Relaxed structures: Zr2Pd9Ge

In Zr2Pd9Ge, one Zr atom in 4 was replaced by Sc, Ti or Nb. All runs used one cell of 24 atoms, in which the atoms and the lattice relaxed.

Zr2Pd9Ge (P4/mmm), relaxed in r2SCAN+rVV10+SOC:
{"group": "P4/mmm", "cell": {"a": 3.957, "c": 11.803}, "sites": [["Ge", "1a", 0, 0, 0], ["Pd", "1c", 0.5, 0.5, 0], ["Pd", "2e", 0, 0.5, 0.5], ["Pd", "2h", 0.5, 0.5, 0.3304], ["Pd", "4i", 0, 0.5, 0.1623], ["Zr", "2g", 0, 0, 0.3298]]}

Zr2Pd9Ge (P4/mmm), relaxed in HSE06:
{"group": "P4/mmm", "cell": {"a": 3.967, "c": 11.829}, "sites": [["Ge", "1a", 0, 0, 0], ["Pd", "1c", 0.5, 0.5, 0], ["Pd", "2e", 0, 0.5, 0.5], ["Pd", "2h", 0.5, 0.5, 0.3306], ["Pd", "4i", 0, 0.5, 0.163], ["Zr", "2g", 0, 0, 0.3296]]}

Zr2Pd9Ge (P4/mmm), relaxed in HSE12s:
{"group": "P4/mmm", "cell": {"a": 3.963, "c": 11.813}, "sites": [["Ge", "1a", 0, 0, 0], ["Pd", "1c", 0.5, 0.5, 0], ["Pd", "2e", 0, 0.5, 0.5], ["Pd", "2h", 0.5, 0.5, 0.3308], ["Pd", "4i", 0, 0.5, 0.1631], ["Zr", "2g", 0, 0, 0.3293]]}

Sc substituting for Zr in Zr2Pd9Ge (P4/mmm), 1 in 4, relaxed in r2SCAN:
{"group": "I4mm", "cell": {"a": 5.614, "c": 23.662}, "sites": [["Ge", "2a", 0, 0, 0.0013], ["Ge", "2a", 0, 0, 0.5032], ["Pd", "4b", 0, 0.5, 0.1646], ["Pd", "4b", 0, 0.5, 0.3351], ["Pd", "4b", 0, 0.5, 0.4995], ["Pd", "8c", 0.2499, 0.2499, 0.4189], ["Pd", "8c", 0.2499, 0.2499, 0.75], ["Pd", "8c", 0.2499, 0.2499, 0.5806], ["Sc", "2a", 0, 0, 0.1651], ["Zr", "2a", 0, 0, 0.335], ["Zr", "2a", 0, 0, 0.6648], ["Zr", "2a", 0, 0, 0.8344]]}

Sc substituting for Zr in Zr2Pd9Ge (P4/mmm), 1 in 4, relaxed in PBEsol:
{"group": "I4mm", "cell": {"a": 5.572, "c": 23.494}, "sites": [["Ge", "2a", 0, 0, 0.0012], ["Ge", "2a", 0, 0, 0.5024], ["Pd", "4b", 0, 0.5, 0.1647], ["Pd", "4b", 0, 0.5, 0.3351], ["Pd", "4b", 0, 0.5, 0.4996], ["Pd", "8c", 0.2498, 0.2498, 0.5806], ["Pd", "8c", 0.25, 0.25, 0.75], ["Pd", "8c", 0.25, 0.25, 0.419], ["Sc", "2a", 0, 0, 0.165], ["Zr", "2a", 0, 0, 0.3349], ["Zr", "2a", 0, 0, 0.6649], ["Zr", "2a", 0, 0, 0.8342]]}

Sc substituting for Zr in Zr2Pd9Ge (P4/mmm), 1 in 4, relaxed in r2SCAN+rVV10+SOC:
{"group": "I4mm", "cell": {"a": 5.591, "c": 23.563}, "sites": [["Ge", "2a", 0, 0, 0.0012], ["Ge", "2a", 0, 0, 0.5029], ["Pd", "4b", 0, 0.5, 0.1646], ["Pd", "4b", 0, 0.5, 0.3351], ["Pd", "4b", 0, 0.5, 0.4996], ["Pd", "8c", 0.2499, 0.2499, 0.4191], ["Pd", "8c", 0.25, 0.25, 0.75], ["Pd", "8c", 0.25, 0.25, 0.0805], ["Sc", "2a", 0, 0, 0.165], ["Zr", "2a", 0, 0, 0.335], ["Zr", "2a", 0, 0, 0.6648], ["Zr", "2a", 0, 0, 0.8344]]}

Sc substituting for Zr in Zr2Pd9Ge (P4/mmm), 1 in 4, relaxed in HSE06:
{"group": "I4mm", "cell": {"a": 5.607, "c": 23.63}, "sites": [["Ge", "2a", 0, 0, 0.0014], ["Ge", "2a", 0, 0, 0.5034], ["Pd", "4b", 0, 0.5, 0.1646], ["Pd", "4b", 0, 0.5, 0.3351], ["Pd", "4b", 0, 0.5, 0.4994], ["Pd", "8c", 0.2496, 0.2496, 0.7501], ["Pd", "8c", 0.2496, 0.2496, 0.5805], ["Pd", "8c", 0.2499, 0.2499, 0.4187], ["Sc", "2a", 0, 0, 0.165], ["Zr", "2a", 0, 0, 0.3352], ["Zr", "2a", 0, 0, 0.6647], ["Zr", "2a", 0, 0, 0.8346]]}

Sc substituting for Zr in Zr2Pd9Ge (P4/mmm), 1 in 4, relaxed in HSE12s:
{"group": "I4mm", "cell": {"a": 5.602, "c": 23.598}, "sites": [["Ge", "2a", 0, 0, 0.0014], ["Ge", "2a", 0, 0, 0.5036], ["Pd", "4b", 0, 0.5, 0.1647], ["Pd", "4b", 0, 0.5, 0.335], ["Pd", "4b", 0, 0.5, 0.4994], ["Pd", "8c", 0.2495, 0.2495, 0.7502], ["Pd", "8c", 0.2496, 0.2496, 0.5805], ["Pd", "8c", 0.2498, 0.2498, 0.4186], ["Sc", "2a", 0, 0, 0.165], ["Zr", "2a", 0, 0, 0.3353], ["Zr", "2a", 0, 0, 0.6646], ["Zr", "2a", 0, 0, 0.8348]]}

Ti substituting for Zr in Zr2Pd9Ge (P4/mmm), 1 in 4, relaxed in r2SCAN:
{"group": "I4mm", "cell": {"a": 5.593, "c": 23.615}, "sites": [["Ge", "2a", 0, 0, 0.503], ["Ge", "2a", 0, 0, 0.9992], ["Pd", "4b", 0, 0.5, 0.0007], ["Pd", "4b", 0, 0.5, 0.1652], ["Pd", "4b", 0, 0.5, 0.3339], ["Pd", "8c", 0.2467, 0.2467, 0.0829], ["Pd", "8c", 0.2477, 0.2477, 0.2484], ["Pd", "8c", 0.2498, 0.2498, 0.4186], ["Ti", "2a", 0, 0, 0.1652], ["Zr", "2a", 0, 0, 0.3345], ["Zr", "2a", 0, 0, 0.6648], ["Zr", "2a", 0, 0, 0.8341]]}

Ti substituting for Zr in Zr2Pd9Ge (P4/mmm), 1 in 4, relaxed in PBEsol:
{"group": "I4mm", "cell": {"a": 5.552, "c": 23.451}, "sites": [["Ge", "2a", 0, 0, 0.5023], ["Ge", "2a", 0, 0, 0.9997], ["Pd", "4b", 0, 0.5, 0.0007], ["Pd", "4b", 0, 0.5, 0.1653], ["Pd", "4b", 0, 0.5, 0.3339], ["Pd", "8c", 0.2469, 0.2469, 0.0829], ["Pd", "8c", 0.2477, 0.2477, 0.2485], ["Pd", "8c", 0.2499, 0.2499, 0.4186], ["Ti", "2a", 0, 0, 0.1652], ["Zr", "2a", 0, 0, 0.3345], ["Zr", "2a", 0, 0, 0.665], ["Zr", "2a", 0, 0, 0.8339]]}

Ti substituting for Zr in Zr2Pd9Ge (P4/mmm), 1 in 4, relaxed in r2SCAN+rVV10+SOC:
{"group": "I4mm", "cell": {"a": 5.571, "c": 23.517}, "sites": [["Ge", "2a", 0, 0, 0.5027], ["Ge", "2a", 0, 0, 0.9994], ["Pd", "4b", 0, 0.5, 0.0007], ["Pd", "4b", 0, 0.5, 0.1652], ["Pd", "4b", 0, 0.5, 0.3339], ["Pd", "8c", 0.2467, 0.2467, 0.0828], ["Pd", "8c", 0.2476, 0.2476, 0.2484], ["Pd", "8c", 0.2498, 0.2498, 0.4187], ["Ti", "2a", 0, 0, 0.1651], ["Zr", "2a", 0, 0, 0.3345], ["Zr", "2a", 0, 0, 0.6648], ["Zr", "2a", 0, 0, 0.8341]]}

Ti substituting for Zr in Zr2Pd9Ge (P4/mmm), 1 in 4, relaxed in HSE06:
{"group": "I4mm", "cell": {"a": 5.584, "c": 23.57}, "sites": [["Ge", "2a", 0, 0, 0.5029], ["Ge", "2a", 0, 0, 0.9993], ["Pd", "4b", 0, 0.5, 0.0007], ["Pd", "4b", 0, 0.5, 0.1653], ["Pd", "4b", 0, 0.5, 0.3338], ["Pd", "8c", 0.2468, 0.2468, 0.083], ["Pd", "8c", 0.2478, 0.2478, 0.2485], ["Pd", "8c", 0.2498, 0.2498, 0.4184], ["Ti", "2a", 0, 0, 0.1649], ["Zr", "2a", 0, 0, 0.3346], ["Zr", "2a", 0, 0, 0.6648], ["Zr", "2a", 0, 0, 0.8342]]}

Ti substituting for Zr in Zr2Pd9Ge (P4/mmm), 1 in 4, relaxed in HSE12s:
{"group": "I4mm", "cell": {"a": 5.578, "c": 23.537}, "sites": [["Ge", "2a", 0, 0, 0.503], ["Ge", "2a", 0, 0, 0.9992], ["Pd", "4b", 0, 0.5, 0.0007], ["Pd", "4b", 0, 0.5, 0.1654], ["Pd", "4b", 0, 0.5, 0.3338], ["Pd", "8c", 0.2468, 0.2468, 0.0831], ["Pd", "8c", 0.2478, 0.2478, 0.2485], ["Pd", "8c", 0.2498, 0.2498, 0.4184], ["Ti", "2a", 0, 0, 0.1646], ["Zr", "2a", 0, 0, 0.3347], ["Zr", "2a", 0, 0, 0.6647], ["Zr", "2a", 0, 0, 0.8344]]}

Nb substituting for Zr in Zr2Pd9Ge (P4/mmm), 1 in 4, relaxed in r2SCAN:
{"group": "I4mm", "cell": {"a": 5.599, "c": 23.698}, "sites": [["Ge", "2a", 0, 0, 0.5005], ["Ge", "2a", 0, 0, 0.9985], ["Nb", "2a", 0, 0, 0.1649], ["Pd", "4b", 0, 0.5, 0.0008], ["Pd", "4b", 0, 0.5, 0.1658], ["Pd", "4b", 0, 0.5, 0.3336], ["Pd", "8c", 0.2471, 0.2471, 0.0832], ["Pd", "8c", 0.2482, 0.2482, 0.2487], ["Pd", "8c", 0.2498, 0.2498, 0.4183], ["Zr", "2a", 0, 0, 0.3349], ["Zr", "2a", 0, 0, 0.6647], ["Zr", "2a", 0, 0, 0.8354]]}

Nb substituting for Zr in Zr2Pd9Ge (P4/mmm), 1 in 4, relaxed in PBEsol:
{"group": "I4mm", "cell": {"a": 5.558, "c": 23.538}, "sites": [["Ge", "2a", 0, 0, 0.5003], ["Ge", "2a", 0, 0, 0.9988], ["Nb", "2a", 0, 0, 0.165], ["Pd", "4b", 0, 0.5, 0.0008], ["Pd", "4b", 0, 0.5, 0.1656], ["Pd", "4b", 0, 0.5, 0.3337], ["Pd", "8c", 0.2473, 0.2473, 0.0831], ["Pd", "8c", 0.2482, 0.2482, 0.2487], ["Pd", "8c", 0.2499, 0.2499, 0.4183], ["Zr", "2a", 0, 0, 0.335], ["Zr", "2a", 0, 0, 0.6648], ["Zr", "2a", 0, 0, 0.8352]]}

Nb substituting for Zr in Zr2Pd9Ge (P4/mmm), 1 in 4, relaxed in r2SCAN+rVV10+SOC:
{"group": "I4mm", "cell": {"a": 5.578, "c": 23.594}, "sites": [["Ge", "2a", 0, 0, 0.5005], ["Ge", "2a", 0, 0, 0.9986], ["Nb", "2a", 0, 0, 0.1649], ["Pd", "4b", 0, 0.5, 0.0008], ["Pd", "4b", 0, 0.5, 0.1657], ["Pd", "4b", 0, 0.5, 0.3337], ["Pd", "8c", 0.2472, 0.2472, 0.083], ["Pd", "8c", 0.2482, 0.2482, 0.2487], ["Pd", "8c", 0.2498, 0.2498, 0.4184], ["Zr", "2a", 0, 0, 0.335], ["Zr", "2a", 0, 0, 0.6647], ["Zr", "2a", 0, 0, 0.8354]]}

Nb substituting for Zr in Zr2Pd9Ge (P4/mmm), 1 in 4, relaxed in HSE06:
{"group": "I4mm", "cell": {"a": 5.588, "c": 23.657}, "sites": [["Ge", "2a", 0, 0, 0.5003], ["Ge", "2a", 0, 0, 0.9985], ["Nb", "2a", 0, 0, 0.1648], ["Pd", "4b", 0, 0.5, 0.0009], ["Pd", "4b", 0, 0.5, 0.1659], ["Pd", "4b", 0, 0.5, 0.3334], ["Pd", "8c", 0.2471, 0.2471, 0.0835], ["Pd", "8c", 0.2481, 0.2481, 0.2486], ["Pd", "8c", 0.2498, 0.2498, 0.418], ["Zr", "2a", 0, 0, 0.335], ["Zr", "2a", 0, 0, 0.6647], ["Zr", "2a", 0, 0, 0.8356]]}

Nb substituting for Zr in Zr2Pd9Ge (P4/mmm), 1 in 4, relaxed in HSE12s:
{"group": "I4mm", "cell": {"a": 5.582, "c": 23.622}, "sites": [["Ge", "2a", 0, 0, 0.5004], ["Ge", "2a", 0, 0, 0.9985], ["Nb", "2a", 0, 0, 0.1647], ["Pd", "4b", 0, 0.5, 0.0009], ["Pd", "4b", 0, 0.5, 0.166], ["Pd", "4b", 0, 0.5, 0.3334], ["Pd", "8c", 0.2471, 0.2471, 0.0835], ["Pd", "8c", 0.2482, 0.2482, 0.2486], ["Pd", "8c", 0.2498, 0.2498, 0.418], ["Zr", "2a", 0, 0, 0.3351], ["Zr", "2a", 0, 0, 0.6646], ["Zr", "2a", 0, 0, 0.8357]]}
